Relaxed structures from a DFT study of the reaction Si-N + H2 → Si-H + H-N of one molecule with one Si-N bond in hydrogenated amorphous silicon nitride (SiN:H) with 20% H (modelled as Si44N62H26)

They can include metastable forms, forms that only their symmetry keeps from distorting, and reference structures, such as a clean host or a free molecule. Many lattices were held, and may come from another functional. Learned potentials proposed many of the starting structures, and made any amorphous part.

A cell of the film with the gas or its products, at a minimum along the reaction's path (28 H, 62 N and 44 Si atoms), relaxed in r2SCAN+rVV10:
134
Lattice="10.9457 0.0126 0.1342 0.0137 10.8447 -0.291 0.1327 -0.2902 11.6509" pbc="T T T"
N 7.483 4.191 0.043
Si 2.031 7.349 -0.004
Si 4.869 0.645 0.14
N 9.933 9.232 0.095
N 3.523 6.388 0.204
N 1.031 3.146 0.289
N 4.462 3.958 0.261
N 9.378 6.533 0.443
N 6.47 6.564 0.387
H 2.022 3.007 0.543
Si 6.077 3.295 0.602
Si 7.903 5.677 0.852
H 8.095 0.123 1.003
Si 0.215 1.746 0.985
Si 10.165 7.909 1.206
N 5.027 8.668 1.225
N 1.261 0.358 1.305
N 0.967 7.517 1.344
Si 3.785 5.193 1.408
H 1.657 4.359 1.604
N 4.72 0.546 1.846
Si 5.832 7.286 1.817
H 3.198 2.578 2.01
N 2.37 4.763 2.235
Si 4.449 9.877 2.322
H 9.335 2.512 2.407
N 5.817 3.182 2.365
H 7.515 8.693 2.367
N 7.723 5.246 2.519
N 4.997 5.859 2.509
H 9.453 8.053 2.469
Si 4.429 2.093 2.614
N 10.269 2.141 2.599
N 2.822 9.458 2.649
Si 1.547 10.616 2.593
Si 1.637 8.138 2.834
N 6.957 8.034 2.921
N 0.456 9.368 3.118
Si 6.178 4.723 3.153
H 8.416 5.554 3.192
H 0.191 4.987 3.618
Si 1.673 5.093 3.748
N 1.335 1.13 3.893
N 5.235 10.082 3.854
N 1.994 6.848 3.975
Si 10.57 1.482 4.189
N 4.026 1.793 4.26
H 9.518 7.474 4.341
Si 6.279 8.812 4.301
N 9.401 0.164 4.463
H 4.625 7.196 4.641
Si 10.424 9.616 4.576
Si 2.414 2.073 4.917
N 2.119 3.839 4.937
N 6.246 4.676 4.893
H 2.061 7.213 4.926
Si 5.214 0.772 4.975
N 6.762 1.532 4.962
N 5.504 7.482 5.084
N 9.719 8.148 5.075
N 7.375 9.551 5.375
Si 7.982 0.345 5.483
H 8.858 4.335 5.489
Si 6.79 3.174 5.659
N 8.458 3.453 5.786
H 1.611 4.014 5.81
N 10.753 2.032 5.863
Si 6.272 6.189 5.9
H 3.119 9.57 5.94
N 0.346 10.041 5.85
Si 8.412 8.372 6.16
N 2.214 1.249 6.516
N 7.814 6.798 6.534
N 4.817 0.702 6.613
H 0.318 9.322 6.568
Si 0.56 0.781 6.732
Si 9.391 2.445 6.776
H 5.452 8.812 6.836
Si 3.322 -0.012 6.969
N 8.478 0.955 7.043
H 9.851 5.319 7.097
N 6.052 3.145 7.258
N 5.415 5.879 7.345
H 2.749 6.71 7.293
N 8.883 9.115 7.619
Si 8.767 6.01 7.847
N 5.375 8.629 7.833
Si 5.359 1.722 7.916
H 9.818 3.083 8.009
H 1.007 5.322 8.048
Si 6.122 4.617 8.222
Si 9.04 -0.093 8.347
N 3.024 6.793 8.275
N 10.644 0.559 8.414
Si 4.729 7.141 8.353
H 8.407 8.675 8.409
N 3.523 10.539 8.371
H 7.812 2.396 8.477
N 7.731 4.946 8.694
N 6.204 0.499 8.793
H 10.07 7.753 8.838
Si 5.179 10.014 8.794
H 0.455 3.501 9.089
Si 1.954 5.72 9.114
N 9.592 6.9 9.111
N 4.27 2.278 9.175
H 10.191 4.228 9.31
H 1.584 9.391 9.271
N 7.876 2.425 9.486
Si 3.182 1.049 9.636
N 1.643 1.652 9.563
N 5.372 4.687 9.74
Si 0.368 0.583 9.83
N 2.583 4.292 9.901
N 8.436 -0.215 10.046
N 5.083 7.3 10.021
N 1.112 9.943 9.988
Si 7.199 0.996 10.09
Si 8.215 3.946 10.072
Si 1.31 3.179 10.205
Si 4.139 3.655 10.179
N 9.832 4.463 10.238
N 1.04 6.468 10.41
Si 10.245 6.1 10.515
N 5.396 9.827 10.522
Si 5.282 5.928 10.944
H 10.895 8.991 11.12
Si 4.639 8.466 11.201
N 3.392 0.596 11.26
N 2.917 8.614 11.324
Si 2.219 10.184 11.313
Si 9.245 10.414 11.31
N 10.366 0.911 11.415
N 6.278 1.463 11.487

A cell of the film after the reaction (28 H, 62 N and 44 Si atoms), relaxed in r2SCAN+rVV10:
134
Lattice="10.9457 0.0126 0.1342 0.0137 10.8447 -0.291 0.1327 -0.2902 11.6509" pbc="T T T"
Si 2.051 7.361 -0.041
N 9.906 9.226 0.029
Si 4.816 0.703 0.095
N 3.581 6.465 0.218
N 4.564 4.03 0.262
N 9.441 6.476 0.298
N 6.529 6.601 0.326
Si 6.162 3.331 0.563
Si 7.95 5.685 0.749
H 2.311 2.206 0.771
N 1.456 2.774 0.776
H 8.042 0.075 1.004
Si 0.225 1.61 1.136
Si 10.18 7.869 1.106
N 5.063 8.711 1.167
N 1.199 0.168 1.324
N 0.981 7.521 1.304
Si 3.872 5.253 1.407
H 1.981 4.005 1.735
N 4.702 0.575 1.808
Si 5.909 7.348 1.758
H 3.359 2.701 2.019
N 5.941 3.196 2.341
N 2.504 4.76 2.251
H 7.556 8.798 2.345
Si 4.463 9.893 2.284
H 9.185 2.121 2.42
N 7.793 5.308 2.438
H 9.467 7.995 2.372
N 5.11 5.919 2.469
Si 4.529 2.13 2.612
N 10.18 2.056 2.643
N 2.855 9.413 2.64
Si 1.565 10.549 2.624
Si 1.653 8.099 2.816
H 8.647 5.029 2.918
N 7 8.116 2.872
Si 6.271 4.766 3.104
N 0.496 9.313 3.192
H 0.23 4.968 3.513
Si 1.709 5.085 3.7
N 5.242 10.108 3.821
N 1.34 1.119 3.862
N 2.02 6.82 3.949
Si 10.564 1.437 4.211
N 4.046 1.824 4.246
Si 6.291 8.838 4.263
H 9.509 7.453 4.386
N 9.405 0.122 4.483
H 4.659 7.194 4.539
Si 10.434 9.587 4.618
N 6.27 4.701 4.849
Si 2.417 2.09 4.879
N 2.078 3.831 4.91
H 2.085 7.182 4.902
Si 5.205 0.775 4.971
N 6.754 1.532 4.962
N 5.51 7.503 5.02
N 9.717 8.136 5.113
N 7.357 9.563 5.373
Si 7.975 0.341 5.483
H 8.816 4.367 5.521
Si 6.766 3.188 5.631
H 1.443 3.953 5.707
N 10.729 2.037 5.845
N 8.435 3.458 5.759
Si 6.274 6.221 5.852
H 3.046 9.616 5.928
N 0.307 10.074 5.903
Si 8.395 8.398 6.167
N 2.179 1.31 6.497
N 7.795 6.83 6.517
N 4.768 0.711 6.6
H 0.413 9.339 6.597
Si 0.536 0.825 6.747
Si 9.364 2.455 6.749
H 5.251 8.852 6.79
Si 3.255 0.037 6.947
N 8.469 0.965 7.033
H 9.824 5.311 7.03
N 5.99 3.171 7.216
N 5.398 5.924 7.284
H 2.886 6.254 7.281
N 8.844 9.157 7.629
Si 8.76 6.02 7.793
N 5.153 8.693 7.79
Si 5.28 1.762 7.896
H 9.82 3.086 7.963
Si 6.076 4.652 8.169
H 1.054 5.033 8.153
N 3.024 6.578 8.242
Si 9.052 -0.055 8.346
Si 4.676 7.143 8.322
N 10.639 0.644 8.444
H 7.709 2.382 8.383
H 8.32 8.746 8.405
N 7.689 4.969 8.615
N 3.358 -0.167 8.653
N 6.114 0.536 8.778
H 9.964 7.854 8.781
Si 5.034 10.087 8.768
H 10.346 4.188 9.016
N 9.611 6.933 9.015
N 4.167 2.363 9.13
Si 1.965 5.597 9.181
H 1.496 9.598 9.184
N 7.837 2.426 9.386
Si 2.999 1.212 9.622
N 1.454 1.971 9.732
N 5.336 4.733 9.69
Si 0.279 0.76 9.902
Si 8.274 3.943 9.917
N 9.899 4.471 9.886
N 8.43 -0.158 10.041
Si 7.159 1.018 10.043
N 5.096 7.336 9.975
N 1.068 10.102 9.959
Si 4.151 3.687 10.214
N 2.567 4.307 10.192
Si 10.29 6.083 10.359
N 1.06 6.498 10.356
N 5.319 9.883 10.476
Si 1.392 3.26 10.9
Si 5.31 5.966 10.909
H 10.846 8.997 11.032
N 3.321 0.654 11.226
Si 4.631 8.492 11.159
N 2.905 8.63 11.248
H 0.2 3.963 11.274
Si 2.184 10.18 11.281
Si 9.214 10.43 11.316
N 6.259 1.497 11.446
N 10.315 0.974 11.525
N 7.707 3.916 11.569
